Relaxed surfaces of GeSi11C12 (P31m)

Miller indices refer to the conventional cell with roughly a = 5.3 Å, c = 10.1 Å. A slab's termination, or an adsorbate's site, needn't be the most stable one. Unless it was free, the lattice is the bulk crystal's, which may come from another functional.

A (11-20) slab (48 C, 4 Ge and 44 Si atoms), relaxed in r2SCAN+rVV10 with the first 48 atoms held:
96
Lattice="9.2517 0 0 0 10.1319 0 0 0 22.8324" pbc="T T F"
Si 1.547 2.547 9.647
Si 7.704 2.547 9.647
C 1.545 4.443 9.649
C 7.707 4.443 9.649
Si 1.551 7.587 9.645
Si 7.701 7.587 9.645
C 1.594 9.479 9.621
C 7.658 9.479 9.621
Si 4.626 2.547 9.657
C 4.626 4.443 9.654
Si 4.626 7.587 9.661
C 4.626 9.479 9.71
Ge 0 0.004 10.541
C 3.084 1.903 10.541
C 6.168 1.903 10.541
C 0 1.971 10.541
Si 0 5.069 10.541
Si 3.084 5.067 10.541
Si 6.168 5.067 10.541
C 0 6.977 10.541
C 3.084 6.957 10.541
C 6.168 6.957 10.541
Si 3.084 10.127 10.541
Si 6.168 10.127 10.541
Si 0 2.547 12.328
Si 3.078 2.547 12.318
Si 6.173 2.547 12.318
C 0 4.443 12.325
C 3.081 4.443 12.32
C 6.171 4.443 12.32
Si 0 7.587 12.332
Si 3.075 7.587 12.316
Si 6.177 7.587 12.316
C 3.032 9.479 12.291
C 6.22 9.479 12.291
C 0 9.479 12.381
Ge 4.626 0.004 13.212
C 1.542 1.903 13.212
C 7.71 1.903 13.212
C 4.626 1.971 13.212
Si 1.542 5.067 13.212
Si 4.626 5.069 13.212
Si 7.71 5.067 13.212
C 1.542 6.957 13.212
C 4.626 6.977 13.212
C 7.71 6.957 13.212
Si 1.542 10.127 13.212
Si 7.71 10.127 13.212
C 3.034 9.39 7.009
C 6.218 9.39 7.009
C 0 4.346 7.088
C 3.08 4.375 7.079
C 6.172 4.375 7.079
C 0 9.419 7.085
Si 0 2.625 7.227
Si 3.076 2.655 7.219
Si 6.175 2.655 7.219
Si 0 7.698 7.229
Si 3.073 7.676 7.206
Si 6.178 7.676 7.206
C 1.547 1.827 7.825
C 7.705 1.827 7.825
C 4.626 1.89 7.821
Si 1.537 5.003 7.804
Si 4.626 5.009 7.806
Si 7.715 5.003 7.804
C 1.536 6.887 7.825
C 4.626 6.905 7.828
C 7.716 6.887 7.825
Si 1.543 10.06 7.786
Ge 4.626 10.069 7.769
Si 7.709 10.06 7.786
C 1.545 4.366 15.029
C 4.626 4.366 15.038
C 7.707 4.366 15.029
C 1.59 9.412 15.026
C 7.662 9.412 15.026
Si 1.555 2.48 15.056
Si 4.626 2.481 15.069
Si 7.697 2.48 15.056
Si 1.553 7.527 15.057
Si 4.626 7.522 15.081
Si 7.699 7.527 15.057
C 4.626 9.405 15.126
Si 0 5.164 15.635
Si 3.084 5.159 15.639
Si 6.168 5.159 15.639
Ge 0 0.085 15.746
Si 3.092 0.101 15.662
Si 6.159 0.101 15.662
C 3.086 1.826 15.784
C 6.165 1.826 15.784
C 0 1.89 15.789
C 0 6.888 15.766
C 3.083 6.875 15.79
C 6.169 6.875 15.79

A (10-10) slab (36 C, 3 Ge and 33 Si atoms), relaxed in r2SCAN+rVV10:
72
Lattice="5.3415 0 0 0 10.1319 0 0 0 26.3392" pbc="T T F"
C 1.744 9.394 6.942
C 1.757 4.378 7.048
C 0.014 6.882 7.045
C 0.036 1.826 7.059
Si 0.185 0.085 7.179
Si 1.608 2.649 7.217
Si 0.167 5.156 7.224
Si 1.602 7.671 7.198
C 2.691 1.945 8.531
Si 4.458 2.531 8.504
C 4.435 4.42 8.536
Si 2.673 5.059 8.505
C 2.682 6.959 8.531
Si 4.453 7.574 8.497
C 4.499 9.459 8.509
Ge 2.682 10.123 8.475
Si 0.005 0.002 10.081
C 5.335 1.907 10.088
Si 1.774 2.549 10.1
C 1.785 4.447 10.091
Si 0.003 5.072 10.097
C 5.33 6.963 10.085
Si 1.766 7.595 10.101
C 1.758 9.485 10.121
C 2.672 1.904 11.629
Si 4.448 2.548 11.622
C 4.446 4.445 11.627
Si 2.668 5.069 11.627
C 2.668 6.96 11.628
Si 4.444 7.59 11.616
C 4.42 9.482 11.569
Si 2.668 10.129 11.619
Ge 0 0.009 13.17
C 5.34 1.974 13.17
Si 1.783 2.552 13.17
C 1.783 4.447 13.17
Si 0 5.076 13.17
C 5.337 6.983 13.17
Si 1.786 7.594 13.17
C 1.841 9.484 13.17
C 2.672 1.904 14.71
Si 4.448 2.548 14.717
C 4.446 4.445 14.712
Si 2.668 5.069 14.712
C 2.668 6.96 14.711
Si 4.444 7.59 14.723
Si 2.668 10.129 14.72
C 4.42 9.482 14.77
Si 1.774 2.549 16.24
C 1.785 4.447 16.248
Si 0.003 5.072 16.242
Si 1.766 7.595 16.238
C 1.758 9.485 16.219
Si 0.005 0.002 16.258
C 5.335 1.907 16.251
C 5.33 6.963 16.254
C 2.691 1.945 17.808
Si 4.458 2.531 17.835
C 4.435 4.42 17.803
Si 2.673 5.059 17.834
C 2.682 6.959 17.808
Si 4.453 7.574 17.843
C 4.499 9.459 17.831
Ge 2.682 10.123 17.865
Si 1.608 2.649 19.123
Si 0.167 5.156 19.115
Si 1.602 7.671 19.141
Si 0.185 0.085 19.16
C 0.036 1.826 19.28
C 1.757 4.378 19.291
C 0.014 6.882 19.295
C 1.744 9.394 19.397

A (11-20) slab (72 C, 6 Ge and 66 Si atoms), relaxed in r2SCAN+rVV10 with the first 48 atoms held:
144
Lattice="9.2517 0 0 0 10.1319 0 0 0 28.1739" pbc="T T F"
Si 0 2.547 12.328
Si 3.078 2.547 12.318
Si 6.173 2.547 12.318
C 0 4.443 12.325
C 3.081 4.443 12.32
C 6.171 4.443 12.32
Si 0 7.587 12.332
Si 3.075 7.587 12.316
Si 6.177 7.587 12.316
C 3.032 9.479 12.291
C 6.22 9.479 12.291
C 0 9.479 12.381
Ge 4.626 0.004 13.212
C 1.542 1.903 13.212
C 7.71 1.903 13.212
C 4.626 1.971 13.212
Si 1.542 5.067 13.212
Si 4.626 5.069 13.212
Si 7.71 5.067 13.212
C 1.542 6.957 13.212
C 4.626 6.977 13.212
C 7.71 6.957 13.212
Si 1.542 10.127 13.212
Si 7.71 10.127 13.212
Si 1.547 2.547 14.989
Si 4.626 2.547 14.998
Si 7.704 2.547 14.989
C 1.545 4.443 14.99
C 4.626 4.443 14.996
C 7.707 4.443 14.99
Si 1.551 7.587 14.987
Si 4.626 7.587 15.003
Si 7.701 7.587 14.987
C 1.594 9.479 14.962
C 7.658 9.479 14.962
C 4.626 9.479 15.052
Ge 0 0.004 15.882
C 3.084 1.903 15.882
C 6.168 1.903 15.882
C 0 1.971 15.882
Si 0 5.069 15.882
Si 3.084 5.067 15.882
Si 6.168 5.067 15.882
C 0 6.977 15.882
C 3.084 6.957 15.882
C 6.168 6.957 15.882
Si 3.084 10.127 15.882
Si 6.168 10.127 15.882
C 3.032 9.392 6.997
C 6.219 9.392 6.997
C 0 4.351 7.095
C 3.08 4.381 7.086
C 6.172 4.381 7.086
C 0 9.422 7.074
Si 0 2.631 7.238
Si 3.076 2.661 7.229
Si 6.176 2.661 7.229
Si 0 7.701 7.237
Si 3.073 7.679 7.215
Si 6.178 7.679 7.215
C 1.547 1.833 7.835
C 7.705 1.833 7.835
C 4.626 1.895 7.829
Si 1.537 5.009 7.811
Si 4.626 5.015 7.812
Si 7.715 5.009 7.811
C 1.536 6.893 7.839
C 4.626 6.911 7.843
C 7.716 6.893 7.839
Si 1.542 10.064 7.774
Ge 4.626 10.073 7.751
Si 7.709 10.064 7.774
C 1.593 9.481 9.607
C 7.659 9.481 9.607
Si 1.548 2.56 9.67
Si 4.626 2.552 9.675
Si 7.703 2.56 9.67
C 1.545 4.444 9.66
C 4.626 4.438 9.663
C 7.707 4.444 9.66
Si 1.551 7.601 9.664
Si 4.626 7.604 9.682
Si 7.701 7.601 9.664
C 4.626 9.48 9.692
C 3.084 1.893 10.534
C 6.167 1.893 10.534
C 0 1.961 10.534
Si 0 5.057 10.537
Si 3.085 5.054 10.535
Si 6.167 5.054 10.535
C 0 6.972 10.534
C 3.084 6.95 10.534
C 6.168 6.95 10.534
Ge 0 10.122 10.525
Si 3.086 10.112 10.522
Si 6.166 10.112 10.522
C 3.029 9.472 17.649
C 6.223 9.472 17.649
Si 0 2.532 17.676
Si 3.077 2.532 17.668
Si 6.174 2.532 17.668
C 0 4.435 17.671
C 3.081 4.435 17.665
C 6.17 4.435 17.665
Si 0 7.577 17.682
Si 3.076 7.576 17.666
Si 6.176 7.576 17.666
C 0 9.472 17.738
Ge 4.626 0.016 18.539
C 1.541 1.901 18.547
C 7.711 1.901 18.547
Si 1.542 5.081 18.528
Si 4.626 5.085 18.529
Si 7.709 5.081 18.528
C 1.544 6.96 18.546
C 7.708 6.96 18.546
Si 1.536 0.007 18.554
Si 7.716 0.007 18.554
C 4.626 1.97 18.55
C 4.626 6.981 18.551
Si 1.555 2.487 20.393
Si 4.626 2.488 20.407
Si 7.697 2.487 20.393
C 1.545 4.373 20.353
C 4.626 4.373 20.363
C 7.706 4.373 20.353
Si 1.553 7.53 20.398
Si 4.626 7.527 20.424
Si 7.699 7.53 20.398
C 1.588 9.417 20.368
C 7.663 9.417 20.368
C 4.626 9.411 20.461
Si 3.093 0.107 20.999
Si 6.158 0.107 20.999
Si 0 5.167 20.961
Si 3.084 5.163 20.967
Si 6.168 5.163 20.967
Ge 0 0.091 21.091
C 3.086 1.833 21.122
C 6.166 1.833 21.122
C 0 1.898 21.127
C 0 6.891 21.104
C 3.083 6.878 21.13
C 6.169 6.878 21.13
